Relaxed surfaces of VMg2O3 (Immm)

Miller indices refer to the conventional cell with roughly a = 3.0 Å, b = 4.3 Å, c = 9.1 Å. A slab's termination, or an adsorbate's site, needn't be the most stable one. Unless it was free, the lattice is the bulk crystal's, which may come from another functional.

A (010) slab with H added as an adsorbate (1 H, 16 Mg, 24 O and 8 V atoms, net moment 1 μB), relaxed in r2SCAN+U with the first 12 atoms held:
49
Lattice="5.946 0 0 0 9.0611 0 0 0 20.9537" pbc="T T F"
O 2.967 0.004 6.019
O 5.94 0.004 6.019
O 2.966 2.946 6.042
O 5.939 2.946 6.042
V 1.479 4.535 6.008
V 4.453 4.535 6.008
O 2.967 6.123 6.041
O 5.94 6.123 6.041
Mg 1.478 1.496 6.093
Mg 4.451 1.496 6.094
Mg 1.479 7.573 6.094
Mg 4.451 7.572 6.093
O 1.478 4.534 8.12
O 4.454 4.534 8.12
V 2.966 0.003 8.177
V 5.939 0.003 8.178
O 1.48 1.566 8.185
O 4.453 1.566 8.185
Mg 2.965 3.027 8.15
Mg 5.938 3.025 8.152
Mg 2.967 6.041 8.151
Mg 5.94 6.043 8.152
O 1.48 7.502 8.185
O 4.453 7.502 8.185
O 2.966 0.003 10.342
O 5.939 0.003 10.333
Mg 1.485 1.502 10.296
Mg 4.447 1.503 10.295
O 2.966 2.975 10.266
O 5.939 2.965 10.279
V 1.479 4.534 10.278
V 4.453 4.534 10.278
O 2.966 6.093 10.266
O 5.939 6.103 10.279
Mg 1.484 7.565 10.297
Mg 4.446 7.565 10.296
O 1.515 1.546 12.381
O 4.417 1.547 12.378
Mg 2.965 3.037 12.376
Mg 5.938 3.034 12.364
O 1.475 4.533 12.435
O 4.456 4.533 12.435
Mg 2.967 6.03 12.376
Mg 5.94 6.035 12.364
O 1.515 7.521 12.381
O 4.417 7.519 12.381
V 5.938 0.003 12.463
V 2.967 0.003 12.569
H 2.973 0.007 14.279

A (010) slab with H added as an adsorbate (1 H, 16 Mg, 24 O and 8 V atoms, net moment 1 μB), relaxed in r2SCAN+U with the first 12 atoms held:
49
Lattice="5.946 0 0 0 9.0611 0 0 0 20.9537" pbc="T T F"
O 2.967 0.004 6.019
O 5.94 0.004 6.019
O 2.966 2.946 6.042
O 5.939 2.946 6.042
V 1.479 4.535 6.008
V 4.453 4.535 6.008
O 2.967 6.123 6.041
O 5.94 6.123 6.041
Mg 1.478 1.496 6.093
Mg 4.451 1.496 6.094
Mg 1.479 7.573 6.094
Mg 4.451 7.572 6.093
Mg 2.968 3.027 8.148
O 1.479 4.53 8.119
O 4.452 4.53 8.12
V 2.971 0.002 8.178
V 5.935 0.003 8.181
O 1.479 1.567 8.179
O 4.454 1.571 8.194
Mg 5.936 3.027 8.15
Mg 2.964 6.044 8.151
Mg 5.942 6.045 8.152
O 1.479 7.506 8.185
O 4.454 7.503 8.185
Mg 1.489 1.492 10.245
O 2.963 0.011 10.335
Mg 4.447 1.501 10.327
O 0.011 2.957 10.295
O 2.948 2.959 10.295
V 1.478 4.534 10.278
V 4.451 4.536 10.271
O 2.966 6.09 10.259
O 5.934 6.092 10.256
Mg 1.483 7.563 10.314
Mg 4.443 7.557 10.3
O 0.007 0.022 10.355
O 4.454 1.611 12.394
Mg 3.017 3.107 12.386
Mg 5.883 3.108 12.383
O 1.478 4.528 12.43
O 4.449 4.564 12.425
Mg 2.95 6.048 12.378
Mg 5.944 6.036 12.366
O 1.46 7.471 12.375
O 4.451 7.458 12.379
V 5.864 9.009 12.496
O 1.457 1.65 12.574
V 2.998 9.023 12.58
H 1.571 1.42 13.552

A (010) slab with H added as an adsorbate (1 H, 16 Mg, 24 O and 8 V atoms, net moment 1 μB), relaxed in r2SCAN+U with the first 12 atoms held:
49
Lattice="5.946 0 0 0 9.0611 0 0 0 20.9537" pbc="T T F"
O 2.967 0.004 6.019
O 5.94 0.004 6.019
O 2.966 2.946 6.042
O 5.939 2.946 6.042
V 1.479 4.535 6.008
V 4.453 4.535 6.008
O 2.967 6.123 6.041
O 5.94 6.123 6.041
Mg 1.478 1.496 6.093
Mg 4.451 1.496 6.094
Mg 1.479 7.573 6.094
Mg 4.451 7.572 6.093
Mg 2.968 3.023 8.149
Mg 5.936 3.027 8.149
O 1.481 4.534 8.131
O 4.451 4.534 8.117
Mg 2.969 6.045 8.148
Mg 5.937 6.041 8.149
V 2.963 0.003 8.176
V 5.942 0.003 8.179
O 1.479 1.569 8.188
O 4.453 1.567 8.188
O 1.479 7.498 8.188
O 4.453 7.5 8.188
O 2.964 0.003 10.325
O 5.94 0.003 10.327
Mg 1.48 1.514 10.307
Mg 4.454 1.504 10.296
O 2.963 2.979 10.277
O 5.944 2.977 10.281
V 1.481 4.534 10.264
V 4.453 4.534 10.279
O 2.962 6.089 10.277
O 5.943 6.09 10.281
Mg 1.479 7.553 10.307
Mg 4.452 7.563 10.296
O 1.479 1.599 12.386
O 4.456 1.557 12.387
Mg 3.019 2.973 12.406
Mg 5.887 2.975 12.405
O 4.451 4.534 12.406
Mg 3.019 6.094 12.407
Mg 5.885 6.091 12.403
O 1.477 7.467 12.387
O 4.453 7.511 12.388
V 0.01 0.003 12.453
V 2.951 0.003 12.456
O 1.48 4.533 12.542
H 1.492 4.535 13.564

A (010) slab with H added as an adsorbate (1 H, 16 Mg, 24 O and 8 V atoms, net moment 1 μB), relaxed in r2SCAN+U with the first 12 atoms held:
49
Lattice="5.946 0 0 0 9.0611 0 0 0 20.9537" pbc="T T F"
O 2.967 0.004 6.019
O 5.94 0.004 6.019
O 2.966 2.946 6.042
O 5.939 2.946 6.042
V 1.479 4.535 6.008
V 4.453 4.535 6.008
O 2.967 6.123 6.041
O 5.94 6.123 6.041
Mg 1.478 1.496 6.093
Mg 4.451 1.496 6.094
Mg 1.479 7.573 6.094
Mg 4.451 7.572 6.093
Mg 5.936 3.027 8.148
O 1.48 4.53 8.119
O 4.453 4.529 8.121
V 2.97 0.003 8.182
V 5.934 0.002 8.177
O 1.479 1.567 8.179
O 4.452 1.571 8.194
Mg 2.967 3.027 8.15
Mg 2.965 6.045 8.152
Mg 5.943 6.045 8.151
O 1.48 7.506 8.184
O 4.452 7.503 8.185
Mg 1.472 1.491 10.246
O 5.942 0.011 10.335
Mg 4.459 1.501 10.328
O 0.012 2.958 10.296
O 2.946 2.956 10.296
V 1.481 4.534 10.278
V 4.454 4.536 10.271
O 2.97 6.092 10.255
O 5.939 6.089 10.259
Mg 1.474 7.564 10.316
Mg 4.46 7.556 10.301
O 2.953 0.022 10.356
O 4.454 1.611 12.396
Mg 3.024 3.108 12.383
Mg 5.886 3.108 12.386
O 1.482 4.528 12.429
O 4.457 4.564 12.426
Mg 0.009 6.048 12.38
Mg 2.961 6.037 12.366
O 1.498 7.471 12.376
O 4.452 7.456 12.376
V 3.042 9.008 12.496
O 1.507 1.65 12.579
V 5.905 9.02 12.583
H 1.384 1.427 13.555

A (010) slab (16 Mg, 24 O and 8 V atoms), relaxed in r2SCAN+U with the first 12 atoms held:
48
Lattice="5.946 0 0 0 9.0611 0 0 0 20.9537" pbc="T T F"
O 2.967 0.004 6.019
O 5.94 0.004 6.019
O 2.966 2.946 6.042
O 5.939 2.946 6.042
V 1.479 4.535 6.008
V 4.453 4.535 6.008
O 2.967 6.123 6.041
O 5.94 6.123 6.041
Mg 1.478 1.496 6.093
Mg 4.451 1.496 6.094
Mg 1.479 7.573 6.094
Mg 4.451 7.572 6.093
Mg 2.965 3.025 8.149
Mg 5.939 3.025 8.149
O 1.48 4.534 8.119
O 4.453 4.534 8.119
Mg 2.967 6.043 8.149
Mg 5.94 6.043 8.149
V 2.966 0.003 8.179
V 5.939 0.003 8.178
O 1.479 1.566 8.187
O 4.452 1.566 8.187
O 1.48 7.502 8.187
O 4.453 7.502 8.187
O 2.966 0.003 10.334
O 5.939 0.003 10.334
Mg 1.48 1.512 10.304
Mg 4.453 1.512 10.304
O 2.966 2.971 10.267
O 5.939 2.971 10.267
V 1.48 4.534 10.275
V 4.453 4.534 10.275
O 2.966 6.096 10.267
O 5.939 6.096 10.267
Mg 1.479 7.555 10.305
Mg 4.452 7.555 10.305
V 2.966 0.003 12.445
V 5.94 0.004 12.445
O 1.48 1.591 12.412
O 4.453 1.591 12.412
Mg 2.966 3.041 12.36
Mg 5.938 3.041 12.36
O 1.48 4.533 12.435
O 4.452 4.533 12.435
Mg 2.967 6.026 12.361
Mg 5.939 6.026 12.361
O 1.479 7.476 12.412
O 4.452 7.476 12.412
